Relaxed structures from a DFT study of these cases:
- HfCl4 adsorbed on a full inhibitor layer of 3-hexyne (bound by hexyne + H* → C6H11*; 2.7 per nm²) on amorphous MoO3 with 4.1 OH per nm² (a model of molybdenum's native oxide)
- the reaction O-[C6H11]* + HfCl4 → O-HfCl3* + [C6H11]Cl at a full inhibitor layer of 3-hexyne (bound by hexyne + H* → C6H11*; 2.7 per nm²) on amorphous MoO3 with 4.1 OH per nm² (a model of molybdenum's native oxide)
- the reaction O-H* + HfCl4 → O-HfCl3* + HCl at a full inhibitor layer of 3-hexyne (bound by hexyne + H* → C6H11*; 2.7 per nm²) on amorphous MoO3 with 4.1 OH per nm² (a model of molybdenum's native oxide)
- HfCl4 adsorbed on a full inhibitor layer of 3-hexyne (bound by hexyne + H* → C6H11*; 2.7 per nm²), less one molecule per cell, on amorphous MoO3 with 4.1 OH per nm² (a model of molybdenum's native oxide)
- the reaction O-H* + HfCl4 → O-HfCl3* + HCl at a full inhibitor layer of 3-hexyne (bound by hexyne + H* → C6H11*; 2.7 per nm²), less one molecule per cell, on amorphous MoO3 with 4.1 OH per nm² (a model of molybdenum's native oxide)
- the reaction O-[C6H11]* + HfCl4 → O-HfCl3* + [C6H11]Cl at a full inhibitor layer of 3-hexyne (bound by hexyne + H* → C6H11*; 2.7 per nm²), less one molecule per cell, on amorphous MoO3 with 4.1 OH per nm² (a model of molybdenum's native oxide)

They can include metastable forms and reference structures, such as a clean host or a free molecule. Learned potentials proposed many of the starting structures, and made any amorphous part.

A slab (C24Cl4H46HfMo24O75), relaxed in r2SCAN+rVV10 with the first 43 atoms held:
174
Lattice="13 0 0 -6.5 11.2583 0 0 0 30" pbc="T T F"
O -2.151 4.494 6
O -0.95 9.185 7.229
O 8.567 1.091 7.396
Mo -2.117 4.834 7.626
O -1.539 6.527 7.747
O 6.435 5.624 7.984
O 9.152 5.327 8.115
O -0.499 4.087 8.322
O 10.257 3.019 8.43
O 5.813 8.746 8.506
O 2.169 2.164 8.592
O 3.189 4.625 8.637
Mo -1.074 8.255 8.609
O 0.763 7.199 8.722
Mo 8.963 1.84 8.828
O 2.924 8.847 8.979
O 7.749 3.328 9.081
Mo 7.602 5.463 9.164
O -2.623 8.65 9.317
O 4.824 2.537 9.488
Mo 2.947 3.269 9.6
O 0.022 9.267 9.84
O 9.829 0.616 9.915
O -0.38 1.605 9.937
O 7.693 7.056 9.885
Mo 1.635 8.255 9.87
Mo -0.291 3.282 9.985
O -5.095 9.765 10.029
O 7.378 1.193 10.089
Mo 6.277 8.704 10.109
O -2.503 11.09 10.23
Mo 6.331 2.698 10.397
O 1.331 3.843 10.587
O 6.424 4.612 10.554
O -1.199 6.78 10.633
O 5.244 7.024 10.683
O 5.21 9.742 10.908
Mo -3.538 9.984 10.949
O 9.081 5.018 10.977
O -1.529 3.874 11.064
O 2.178 7.141 11.236
O 3.85 4.557 11.278
O 2.118 9.838 11.312
O 2.992 2.057 11.449
Mo 9.015 0.259 11.622
O 9.042 2.453 11.722
Mo 4.906 5.76 11.885
O -2.67 8.62 12.018
O 5.992 2.457 12.059
Mo 9.633 4.047 12.31
Mo -1.508 7.223 12.255
O -4.118 10.887 12.339
O 7.3 8.248 12.362
O 10.319 0.214 12.66
O 0.144 7.716 12.811
O 7.52 0.492 12.867
O -2.166 5.748 12.933
O 6.119 5.09 13.045
Mo 2.667 1.687 13.121
O 0.775 1.967 13.051
O 3.933 6.688 13.083
Mo 1.974 7.062 13.207
O 4.552 0.816 13.474
O 11.032 3.135 13.52
O 8.547 4.42 13.625
O 1.513 5.555 13.792
Mo 6.227 1.165 13.942
O 3.203 3.069 13.913
Mo 7.187 8.377 14.085
Mo -0.576 2.333 14.297
O 2.195 8.164 14.503
O 5.868 9.483 14.468
O 6.571 2.822 14.641
O -1.916 7.837 14.577
O 6.924 6.765 14.776
O 2.218 0.626 14.858
Mo 6.663 4.741 14.902
O -4.305 8.925 14.896
H 2.881 9.601 15.025
O 11.911 0.877 15.122
O 6.374 0.165 15.319
O 3.359 10.423 15.304
O 0.096 3.359 15.451
O 5.152 4.9 15.586
H -1.597 10.699 15.711
H 0.557 6.467 15.801
O -2.413 10.247 16.025
Mo -2.67 8.203 16.064
Mo 4.977 10.278 16.194
H 2.134 4.612 16.304
O 7.746 4.773 16.327
H 3.002 6.144 16.43
Mo -4.297 11.002 16.409
O -3.467 6.634 16.54
O 10.477 3.997 16.64
O -6.044 10.616 16.604
H 5.031 1.855 16.768
C 0.883 6.302 16.832
O 4.806 8.713 16.772
H 7.469 2.214 16.928
C 2.201 5.544 16.864
O -1.257 8.11 17.206
H -0.048 1.684 17.343
H 0.084 5.7 17.282
H 7.229 7.505 17.31
H 5.268 3.428 17.532
Mo 9.409 4.935 17.519
O -3.954 9.216 17.476
O 2.531 0.928 17.55
C 0.96 7.594 17.563
O 11.086 0.022 17.684
C 5.428 2.357 17.652
C 6.91 2.029 17.846
H 5.259 6.103 17.795
C -0.077 8.424 17.78
H 2.479 5.31 17.896
H 1.897 7.85 18.046
H 7.034 0.965 18.064
C -0.622 1.885 18.238
H -0.561 10.443 18.177
C 7.241 7.942 18.307
H 0.12 3.842 18.429
C 11.35 1.067 18.516
H 4.826 2.029 18.499
C -4.827 8.877 18.523
O 8.524 3.676 18.555
H 1.945 10.154 18.611
C -0.148 9.583 18.717
C 5.613 6.114 18.828
C 7.526 2.843 18.948
H 6.395 5.358 18.94
O -2.637 5.659 18.883
C -0.175 3.018 19.085
H 5.311 8.212 19.146
C 6.135 7.49 19.215
H 9.398 1.018 19.301
H -4.756 10.804 19.348
H 1.87 2.342 19.408
C 1.186 9.919 19.362
H 4.781 5.816 19.471
H -0.881 9.329 19.493
C 10.418 1.114 19.681
H -0.994 3.379 19.708
C -4.561 9.78 19.69
H -3.482 9.747 19.879
C 1.007 2.659 19.995
H 1.543 9.085 19.968
H 1.081 10.784 20.019
H 5.852 1.143 20.163
H 10.487 2.093 20.157
H 4.163 10.286 20.246
C 7.206 2.804 20.252
Cl 0.122 6.202 20.27
H 6.457 7.48 20.252
H 4.47 3.224 20.512
H 1.286 3.528 20.594
C 10.685 0.016 20.71
H 0.736 1.847 20.673
Hf -2.208 6.03 20.843
C 6.176 1.918 20.861
H 7.734 3.483 20.914
H 6.613 9.638 20.861
C -5.31 9.553 20.994
H 11.661 0.154 21.177
Cl 8.407 5.922 21.208
C 4.964 2.726 21.347
H 7.917 8.583 21.431
H 9.928 0.037 21.496
H 6.619 1.404 21.722
H -5.001 10.317 21.709
H 4.24 2.074 21.839
Cl -2.128 8.177 21.818
H 5.272 3.495 22.058
Cl -1.852 4.178 22.238

A slab (C24Cl4H46HfMo24O75), relaxed in r2SCAN+rVV10 with the first 43 atoms held:
174
Lattice="13 0 0 -6.5 11.2583 0 0 0 30" pbc="T T F"
O -2.151 4.494 6
O -0.95 9.185 7.229
O 8.567 1.091 7.396
Mo -2.117 4.834 7.626
O -1.539 6.527 7.747
O 6.435 5.624 7.984
O 9.152 5.327 8.115
O -0.499 4.087 8.322
O 10.257 3.019 8.43
O 5.813 8.746 8.506
O 2.169 2.164 8.592
O 3.189 4.625 8.637
Mo -1.074 8.255 8.609
O 0.763 7.199 8.722
Mo 8.963 1.84 8.828
O 2.924 8.847 8.979
O 7.749 3.328 9.081
Mo 7.602 5.463 9.164
O -2.623 8.65 9.317
O 4.824 2.537 9.488
Mo 2.947 3.269 9.6
O 0.022 9.267 9.84
O 9.829 0.616 9.915
O -0.38 1.605 9.937
O 7.693 7.056 9.885
Mo 1.635 8.255 9.87
Mo -0.291 3.282 9.985
O -5.095 9.765 10.029
O 7.378 1.193 10.089
Mo 6.277 8.704 10.109
O -2.503 11.09 10.23
Mo 6.331 2.698 10.397
O 1.331 3.843 10.587
O 6.424 4.612 10.554
O -1.199 6.78 10.633
O 5.244 7.024 10.683
O 5.21 9.742 10.908
Mo -3.538 9.984 10.949
O 9.081 5.018 10.977
O -1.529 3.874 11.064
O 2.178 7.141 11.236
O 3.85 4.557 11.278
O 2.118 9.838 11.312
O 3.027 2.057 11.485
Mo 9.023 0.257 11.622
O 9.055 2.454 11.722
Mo 4.894 5.767 11.889
O -2.687 8.608 12.004
O 5.97 2.441 12.057
Mo 9.641 4.05 12.308
Mo -1.506 7.229 12.252
O 7.271 8.269 12.338
O -4.089 10.888 12.359
O 10.323 0.209 12.666
O 7.524 0.511 12.832
O 0.148 7.764 12.774
O -2.145 5.749 12.938
O 6.1 5.08 13.044
O 0.84 2.019 13.096
O 3.915 6.689 13.084
Mo 2.721 1.681 13.156
Mo 1.961 7.114 13.203
O 11.056 3.129 13.523
O 4.568 0.737 13.616
O 8.553 4.428 13.613
O 1.478 5.635 13.845
O 3.293 3.052 13.944
Mo 6.283 1.181 13.974
Mo 7.153 8.399 14.064
Mo -0.541 2.368 14.317
O -1.865 7.889 14.505
O 2.211 8.262 14.451
O 5.844 9.523 14.47
O 6.585 2.854 14.656
O 6.835 6.794 14.748
O 2.18 0.657 14.941
Mo 6.642 4.772 14.902
O -4.322 8.874 14.852
H 2.851 9.72 14.966
H -2.209 10.642 15.014
O 11.979 0.889 15.117
O 6.596 0.216 15.316
O 3.325 10.52 15.31
O 0.066 3.407 15.5
O 5.152 4.9 15.646
O -2.448 10.283 15.889
H 2.39 5.762 15.952
Mo -2.542 8.197 16.042
Mo 4.945 10.317 16.175
O 7.782 4.885 16.266
Mo -4.341 10.961 16.446
O -3.214 6.601 16.523
H -0.097 5.884 16.584
O -6.063 10.528 16.657
C 0.679 6.602 16.847
O 4.757 8.757 16.769
H 0.902 9.87 16.818
O 10.412 3.895 16.945
H 5.111 1.157 16.991
C 2.068 6.071 16.951
O -1.025 8.185 17.045
H 5.163 2.928 17.055
C 0.315 7.871 17.096
H 7.493 1.963 17.184
H 2.202 8.772 17.233
H 2.764 6.843 17.281
H 7.448 7.249 17.31
O -3.859 9.144 17.406
H 1.478 4.065 17.518
C 1.17 9.033 17.47
C 5.364 2.014 17.614
Mo 9.322 4.965 17.627
O 11.148 0.085 17.671
O 2.496 0.79 17.681
H -0.262 1.924 17.654
H 3.18 4.434 17.813
C 2.167 4.84 17.857
C 6.827 1.927 18.05
H 5.667 5.612 18.073
C 7.578 7.621 18.326
H 7.004 0.962 18.534
H 4.688 2.001 18.466
H 4.832 7.1 18.499
C -4.593 8.66 18.491
O 8.193 3.849 18.575
C -0.452 1.619 18.681
C 11.637 0.639 18.821
H 1.931 5.084 18.893
C 5.49 6.323 18.885
C 1.061 9.458 18.934
C 7.209 3.031 18.995
O -2.906 5.655 19.079
H 1.675 10.344 19.104
H 0.03 9.696 19.205
H -2.42 10.352 19.216
H 1.389 2.365 19.264
H 4.205 9.276 19.263
C 6.801 6.912 19.396
H 1.406 8.67 19.602
H -4.844 10.43 19.608
C 0.377 2.344 19.687
H 0.071 3.401 19.664
H 4.971 5.789 19.683
C -4.336 9.463 19.724
H 7.418 6.101 19.803
C 11.021 0.028 20.036
H 9.954 0.276 20.023
H -2.29 8.775 20.006
H 5.763 9.517 20.049
C -2.851 9.711 19.987
C 4.704 9.773 20.096
C 6.697 3.239 20.223
H 3.886 3.287 20.205
Cl -0.215 6.452 20.179
H 6.617 7.569 20.246
H 5.585 1.418 20.359
H -4.794 8.958 20.573
H 7.068 4.093 20.782
H 11.429 0.505 20.922
C 5.723 2.35 20.912
Cl 10.133 3.194 20.853
H 4.293 9.372 21.023
H -2.718 10.203 20.952
C 0.46 1.862 21.127
C 4.366 3.025 21.15
Hf -2.142 5.427 21.075
H 0.74 0.807 21.183
H 1.225 2.439 21.649
H -0.469 2.008 21.674
H 3.702 2.359 21.702
H 4.482 3.942 21.731
H 6.147 2.075 21.885
Cl -3.785 6.819 21.978
Cl -1.032 4.94 23.1

A slab (C24Cl4H46HfMo24O75), relaxed in r2SCAN+rVV10 with the first 43 atoms held:
174
Lattice="13 0 0 -6.5 11.2583 0 0 0 30" pbc="T T F"
O -2.151 4.494 6
O -0.95 9.185 7.229
O 8.567 1.091 7.396
Mo -2.117 4.834 7.626
O -1.539 6.527 7.747
O 6.435 5.624 7.984
O 9.152 5.327 8.115
O -0.499 4.087 8.322
O 10.257 3.019 8.43
O 5.813 8.746 8.506
O 2.169 2.164 8.592
O 3.189 4.625 8.637
Mo -1.074 8.255 8.609
O 0.763 7.199 8.722
Mo 8.963 1.84 8.828
O 2.924 8.847 8.979
O 7.749 3.328 9.081
Mo 7.602 5.463 9.164
O -2.623 8.65 9.317
O 4.824 2.537 9.488
Mo 2.947 3.269 9.6
O 0.022 9.267 9.84
O 9.829 0.616 9.915
O -0.38 1.605 9.937
O 7.693 7.056 9.885
Mo 1.635 8.255 9.87
Mo -0.291 3.282 9.985
O -5.095 9.765 10.029
O 7.378 1.193 10.089
Mo 6.277 8.704 10.109
O -2.503 11.09 10.23
Mo 6.331 2.698 10.397
O 1.331 3.843 10.587
O 6.424 4.612 10.554
O -1.199 6.78 10.633
O 5.244 7.024 10.683
O 5.21 9.742 10.908
Mo -3.538 9.984 10.949
O 9.081 5.018 10.977
O -1.529 3.874 11.064
O 2.178 7.141 11.236
O 3.85 4.557 11.278
O 2.118 9.838 11.312
O 3.042 2.054 11.452
Mo 9.028 0.255 11.623
O 9.064 2.45 11.726
Mo 4.9 5.761 11.888
O -2.692 8.608 12.011
O 5.975 2.437 12.056
Mo 9.642 4.049 12.306
Mo -1.512 7.228 12.253
O -4.092 10.895 12.348
O 7.206 8.269 12.384
O 10.329 0.201 12.666
O 7.531 0.5 12.834
O 0.137 7.756 12.8
O -2.153 5.749 12.933
O 0.847 2.055 13.025
Mo 2.732 1.702 13.128
O 6.079 5.047 13.065
O 3.923 6.691 13.078
Mo 1.967 7.122 13.204
O 11.068 3.164 13.529
O 4.56 0.748 13.601
O 8.548 4.424 13.609
O 3.299 3.084 13.899
O 1.497 5.641 13.85
Mo 6.285 1.156 13.977
Mo 7.087 8.375 14.112
Mo -0.512 2.379 14.27
O 2.23 8.271 14.447
O -1.946 7.858 14.545
O 5.778 9.482 14.559
O 6.62 2.813 14.657
O 6.803 6.753 14.785
O 2.152 0.699 14.872
Mo 6.657 4.74 14.907
O -4.395 8.87 14.889
H -2.252 10.658 14.949
O 11.983 0.888 15.03
H 2.854 9.735 14.996
O 6.57 0.172 15.311
O 3.308 10.547 15.338
O 0.124 3.377 15.472
O 5.188 4.798 15.692
O -2.495 10.317 15.831
H 2.31 5.742 15.983
Mo -2.612 8.233 16.074
Mo 4.929 10.425 16.215
O 7.846 4.829 16.259
Mo -4.343 11.055 16.413
H -0.174 5.971 16.508
O -3.289 6.675 16.655
O -6.073 10.663 16.654
C 0.605 6.67 16.81
C 1.978 6.113 16.957
O -1.076 8.27 17.05
O 4.745 8.926 16.95
H 5.499 2.138 17.081
O -2.207 4.223 17.091
C 0.252 7.931 17.107
H 0.811 9.961 17.067
H 7.408 7.407 17.166
H 2.686 6.883 17.267
H 2.141 8.839 17.288
O -3.873 9.274 17.428
H 5.011 6.678 17.538
O 11.118 0.305 17.618
H 5.296 0.462 17.603
O 2.528 0.933 17.591
H 1.294 4.17 17.626
Mo 9.338 4.886 17.582
C 1.114 9.05 17.59
H 7.704 1.051 17.743
H -0.155 2.105 17.746
C 5.584 1.461 17.935
H 3.008 4.475 17.919
C 2.015 4.931 17.93
O 8.501 3.286 18.155
H 5.995 5.364 18.175
C 7.388 7.843 18.161
C 5.453 6.273 18.446
C -4.76 8.837 18.418
C 7.01 1.448 18.488
H 4.865 1.792 18.685
C -0.6 1.901 18.717
C 11.448 0.954 18.767
C 7.476 2.818 18.88
H 1.78 5.243 18.95
H 4.643 5.98 19.115
C 6.363 7.297 19.11
C 1.043 9.252 19.104
O 9.445 5.565 19.226
H 7.054 0.787 19.357
H 2.021 2.528 19.39
H 0.02 9.455 19.429
H 4.123 9.629 19.382
H 1.673 10.09 19.399
H -2.713 10.572 19.4
H 5.755 8.115 19.502
H -5.179 10.619 19.473
H -0.179 3.757 19.597
H 1.387 8.363 19.634
H 9.603 0.665 19.745
C -4.67 9.663 19.659
C 10.663 0.473 19.944
C -0.101 2.697 19.872
C 6.966 3.553 19.896
Cl -0.843 6.533 19.939
H 7.334 4.567 20.025
H 6.859 6.856 19.981
C -3.238 9.935 20.114
C 1.356 2.406 20.244
H 4.172 3.907 20.214
H -2.673 9.007 20.22
C 4.383 10.251 20.24
H -5.231 9.153 20.442
H 5.428 10.065 20.493
H 1.467 1.382 20.609
H 5.755 2.013 20.748
H -0.732 2.555 20.748
H 10.924 1.073 20.813
C 6.037 3.05 20.938
H 1.675 3.086 21.035
C 4.788 3.918 21.115
H 3.769 9.933 21.084
H -3.239 10.44 21.081
Hf -2.653 5.671 21.194
H 5.062 4.953 21.328
Cl 9.78 3.409 21.474
H 6.593 3.052 21.885
H 4.186 3.55 21.946
Cl 8.62 7.043 21.964
Cl -1.377 5.74 23.171

A slab (C24H46Mo24O75), relaxed in r2SCAN+rVV10 with the first 43 atoms held:
169
Lattice="13 0 0 -6.5 11.2583 0 0 0 30" pbc="T T F"
O -2.151 4.494 6
O -0.95 9.185 7.229
O 8.567 1.091 7.396
Mo -2.117 4.834 7.626
O -1.539 6.527 7.747
O 6.435 5.624 7.984
O 9.152 5.327 8.115
O -0.499 4.087 8.322
O 10.257 3.019 8.43
O 5.813 8.746 8.506
O 2.169 2.164 8.592
O 3.189 4.625 8.637
Mo -1.074 8.255 8.609
O 0.763 7.199 8.722
Mo 8.963 1.84 8.828
O 2.924 8.847 8.979
O 7.749 3.328 9.081
Mo 7.602 5.463 9.164
O -2.623 8.65 9.317
O 4.824 2.537 9.488
Mo 2.947 3.269 9.6
O 0.022 9.267 9.84
O 9.829 0.616 9.915
O -0.38 1.605 9.937
O 7.693 7.056 9.885
Mo 1.635 8.255 9.87
Mo -0.291 3.282 9.985
O -5.095 9.765 10.029
O 7.378 1.193 10.089
Mo 6.277 8.704 10.109
O -2.503 11.09 10.23
Mo 6.331 2.698 10.397
O 1.331 3.843 10.587
O 6.424 4.612 10.554
O -1.199 6.78 10.633
O 5.244 7.024 10.683
O 5.21 9.742 10.908
Mo -3.538 9.984 10.949
O 9.081 5.018 10.977
O -1.529 3.874 11.064
O 2.178 7.141 11.236
O 3.85 4.557 11.278
O 2.118 9.838 11.312
O 3.036 2.048 11.463
Mo 9.019 0.258 11.624
O 9.061 2.454 11.73
Mo 4.896 5.767 11.886
O -2.707 8.596 11.983
O 5.969 2.438 12.055
Mo 9.646 4.051 12.312
Mo -1.505 7.238 12.252
O 7.203 8.256 12.348
O -4.086 10.88 12.364
O 10.321 0.208 12.665
O 7.525 0.51 12.848
O 0.16 7.758 12.768
O -2.153 5.772 12.948
O 0.816 1.942 13.004
Mo 2.709 1.674 13.13
O 6.103 5.084 13.054
O 3.92 6.691 13.079
Mo 1.958 7.106 13.203
O 11.095 3.16 13.514
O 4.551 0.748 13.618
O 8.565 4.419 13.626
O 1.49 5.62 13.838
O 3.235 3.065 13.913
Mo 6.271 1.176 13.983
Mo 7.104 8.396 14.073
Mo -0.513 2.33 14.265
O -1.856 8.02 14.435
O 2.216 8.237 14.468
O 5.794 9.509 14.514
O 6.543 2.854 14.652
O 6.835 6.789 14.784
O -4.374 8.947 14.8
O 2.147 0.708 14.945
Mo 6.595 4.771 14.915
H 2.852 9.651 14.966
H -2.258 10.715 14.991
O 11.937 0.89 15.098
O 6.567 0.221 15.336
O 3.31 10.464 15.316
O 0.233 3.32 15.406
O 5.112 4.894 15.666
O -2.492 10.338 15.861
H 2.385 5.786 15.999
Mo -2.62 8.245 15.951
O -3.457 6.715 16.233
Mo 4.925 10.339 16.197
O 7.738 4.82 16.287
O -2.034 4.4 16.397
H -0.108 5.817 16.489
Mo -4.362 11.037 16.466
O -6.092 10.621 16.682
C 0.61 6.554 16.844
O 4.781 8.81 16.881
C 2.026 6.106 16.981
O -1.167 8.066 17.031
Mo 9.552 4.853 17.202
C 0.175 7.782 17.157
H 1.929 8.953 17.157
H 5.908 2.472 17.264
H 2.673 6.925 17.304
H 7.267 7.481 17.296
H -0.673 2.316 17.438
O -3.865 9.226 17.389
H 0.46 9.86 17.436
H 7.947 0.977 17.494
O 11.038 0.159 17.635
H 1.549 4.078 17.575
H 5.465 0.816 17.682
O 2.504 0.871 17.692
C 0.976 8.931 17.689
O 8.954 3.158 17.807
C 2.163 4.909 17.926
C 5.981 1.708 18.041
H 3.2 4.57 17.955
H 5.018 6.647 18.177
C 7.499 7.788 18.312
C 7.445 1.398 18.369
H 6.146 5.304 18.36
C -0.996 2.109 18.454
C -4.553 8.709 18.486
C 11.32 0.975 18.673
O -3.05 5.596 18.678
C 8.199 2.623 18.797
H 5.452 2.08 18.921
H 1.852 5.165 18.942
C 5.682 6.145 18.882
H -0.478 4.065 19.053
H 7.483 0.642 19.158
C 1.225 8.838 19.195
H -2.031 9.705 19.209
C 6.734 7.112 19.415
H 1.759 7.918 19.44
H 1.492 2.537 19.531
C -0.614 3.085 19.517
H 4.647 9.603 19.505
H 1.833 9.68 19.535
H 5.076 5.739 19.693
H 0.288 8.844 19.753
C -4.084 9.295 19.777
H -4.35 10.36 19.797
H 9.726 0.369 19.929
H -2.274 8.103 19.915
C 10.819 0.44 19.977
C 8.169 3.19 20.016
H 6.25 7.862 20.049
C -2.574 9.151 19.976
H 7.434 6.573 20.067
C 0.675 2.676 20.24
H -1.426 3.197 20.242
H 8.719 4.118 20.154
C 4.914 10.322 20.282
H 6.004 10.374 20.325
H -4.627 8.813 20.592
H 11.055 1.151 20.769
H 0.535 1.731 20.772
H 5.559 3.693 20.929
H -2.278 9.544 20.95
H 7.022 1.665 20.981
H 0.97 3.437 20.965
C 7.444 2.648 21.201
H 4.548 9.942 21.237
C 6.333 3.584 21.689
H 6.728 4.579 21.906
H 8.16 2.505 22.019
H 5.871 3.197 22.599

A slab (C24H46Mo24O75), relaxed in r2SCAN+rVV10 with the first 43 atoms held:
169
Lattice="13 0 0 -6.5 11.2583 0 0 0 30" pbc="T T F"
O -2.151 4.494 6
O -0.95 9.185 7.229
O 8.567 1.091 7.396
Mo -2.117 4.834 7.626
O -1.539 6.527 7.747
O 6.435 5.624 7.984
O 9.152 5.327 8.115
O -0.499 4.087 8.322
O 10.257 3.019 8.43
O 5.813 8.746 8.506
O 2.169 2.164 8.592
O 3.189 4.625 8.637
Mo -1.074 8.255 8.609
O 0.763 7.199 8.722
Mo 8.963 1.84 8.828
O 2.924 8.847 8.979
O 7.749 3.328 9.081
Mo 7.602 5.463 9.164
O -2.623 8.65 9.317
O 4.824 2.537 9.488
Mo 2.947 3.269 9.6
O 0.022 9.267 9.84
O 9.829 0.616 9.915
O -0.38 1.605 9.937
O 7.693 7.056 9.885
Mo 1.635 8.255 9.87
Mo -0.291 3.282 9.985
O -5.095 9.765 10.029
O 7.378 1.193 10.089
Mo 6.277 8.704 10.109
O -2.503 11.09 10.23
Mo 6.331 2.698 10.397
O 1.331 3.843 10.587
O 6.424 4.612 10.554
O -1.199 6.78 10.633
O 5.244 7.024 10.683
O 5.21 9.742 10.908
Mo -3.538 9.984 10.949
O 9.081 5.018 10.977
O -1.529 3.874 11.064
O 2.178 7.141 11.236
O 3.85 4.557 11.278
O 2.118 9.838 11.312
O 3.036 2.049 11.472
Mo 9.013 0.26 11.625
O 9.055 2.456 11.734
Mo 4.899 5.766 11.883
O -2.696 8.605 11.991
O 5.968 2.435 12.054
Mo 9.646 4.052 12.313
Mo -1.5 7.241 12.251
O 7.221 8.253 12.332
O -4.087 10.878 12.364
O 10.321 0.213 12.658
O 0.165 7.75 12.771
O 7.525 0.506 12.865
O 0.814 1.924 13.011
O 6.115 5.098 13.043
O -2.154 5.781 12.954
Mo 2.711 1.667 13.138
O 3.918 6.684 13.082
Mo 1.956 7.062 13.2
O 11.102 3.159 13.503
O 4.553 0.749 13.627
O 8.571 4.424 13.63
O 1.47 5.553 13.761
O 3.225 3.061 13.924
Mo 6.271 1.183 13.995
Mo 7.117 8.401 14.056
Mo -0.522 2.311 14.262
O -1.831 8.034 14.462
O 2.183 8.141 14.517
O 5.797 9.507 14.479
O 6.537 2.871 14.638
O 6.85 6.799 14.775
O -4.366 8.963 14.787
Mo 6.593 4.782 14.913
O 2.155 0.693 14.952
H 2.829 9.571 14.968
O 11.907 0.868 15.079
H -2.228 10.702 15.056
O 3.29 10.401 15.27
O 6.56 0.261 15.372
O 0.228 3.287 15.413
O 5.1 4.918 15.642
H -0.111 5.984 15.929
O -2.488 10.318 15.915
H 2.246 5.524 15.956
Mo -2.641 8.23 15.955
O -3.507 6.694 16.152
Mo 4.902 10.312 16.16
O -2.11 4.306 16.321
O 7.713 4.823 16.3
Mo -4.382 11.018 16.47
C 0.504 6.457 16.69
O -6.116 10.614 16.663
O 4.786 8.778 16.837
C 1.883 5.916 16.906
O -1.265 7.945 17.114
H 5.949 2.723 17.177
Mo 9.562 4.888 17.179
H 2.564 6.721 17.197
H 7.25 7.399 17.271
C -0.013 7.468 17.404
O -3.918 9.193 17.387
H 1.645 9.715 17.384
H -0.687 2.262 17.483
O 10.984 0.122 17.595
H 1.302 3.956 17.62
O 2.466 0.849 17.704
H 5.276 1.229 17.83
H 7.757 1.137 17.94
O 8.905 3.276 17.942
C 1.942 4.782 17.932
H 0.038 10.189 17.92
H 2.964 4.405 18.012
C 5.844 2.126 18.084
H 4.881 6.663 18.204
C 0.937 9.645 18.213
H 6.031 5.329 18.259
C 7.439 7.74 18.285
C -1.081 2.061 18.475
C 0.62 8.19 18.546
C -4.639 8.686 18.468
C 11.205 0.937 18.647
O -2.895 5.688 18.581
C 7.214 1.758 18.657
H 5.26 2.709 18.799
C 5.584 6.132 18.848
H 1.526 7.656 18.831
H 1.617 5.118 18.92
C 8.065 2.955 18.959
H -0.622 4.016 19.122
H 1.373 10.144 19.08
H -2.145 9.65 19.294
C 6.653 7.079 19.383
H -0.064 8.142 19.399
H 4.349 9.564 19.453
H 7.081 1.165 19.565
H 1.359 2.502 19.624
C -0.753 3.026 19.565
H 5.024 5.671 19.665
H -4.482 10.383 19.727
H 9.512 0.399 19.799
C -4.237 9.314 19.761
C 10.602 0.417 19.913
H 7.339 6.521 20.034
H 6.185 7.836 20.021
C 8.056 3.673 20.094
H -2.473 8.089 20.055
C -2.745 9.146 20.054
H 8.73 4.524 20.158
C 4.608 10.27 20.244
C 0.524 2.625 20.315
H -1.586 3.11 20.268
H 5.696 10.268 20.346
H -4.835 8.873 20.561
H 10.825 1.11 20.725
H 0.381 1.673 20.832
H -2.493 9.576 21.024
H 6.447 2.645 21.057
H 0.794 3.381 21.055
H 4.174 9.911 21.178
C 7.235 3.362 21.299
H 6.727 4.275 21.63
H 8.555 1.877 22.173
C 8.089 2.824 22.452
H 8.888 3.525 22.703
H 7.487 2.66 23.348
